Relaxed crystal structures

MgGaCl3 (R-3c), relaxed in r2SCAN:
{"group": "R-3c", "cell": {"a": 6.955, "c": 16.817}, "sites": [["Ga", "6a", 0, 0, 0.25], ["Mg", "6b", 0, 0, 0], ["Cl", "18e", 0.5716, 0, 0.25]]}

MgGaCl3 (R3c), relaxed in r2SCAN:
{"group": "R3c", "cell": {"a": 6.959, "c": 17.125}, "sites": [["Ga", "6a", 0, 0, 0.28], ["Mg", "6a", 0, 0, -0.0011], ["Cl", "18b", 0.5664, 0.0077, 0.2424]]}

ZnGaF3 (R-3c), relaxed in r2SCAN:
{"group": "R-3c", "cell": {"a": 5.724, "c": 14.001}, "sites": [["Ga", "6a", 0, 0, 0.25], ["Zn", "6b", 0, 0, 0], ["F", "18e", 0.5339, 0, 0.25]]}

CaGaBr3 (R-3c), relaxed in r2SCAN:
{"group": "R-3c", "cell": {"a": 7.8, "c": 18.821}, "sites": [["Ga", "6a", 0, 0, 0.25], ["Ca", "6b", 0, 0, 0], ["Br", "18e", 0.6098, 0, 0.25]]}

GaCl3 (R-3c), relaxed in r2SCAN:
{"group": "R-3c", "cell": {"a": 6.02, "c": 16.262}, "sites": [["Ga", "6b", 0, 0, 0], ["Cl", "18e", 0.6527, 0, 0.25]]}

GaBS3 (R-3c), relaxed in r2SCAN:
{"group": "R-3c", "cell": {"a": 5.775, "c": 17.743}, "sites": [["B", "6a", 0, 0, 0.25], ["Ga", "6b", 0, 0, 0], ["S", "18e", 0.3126, 0, 0.25]]}
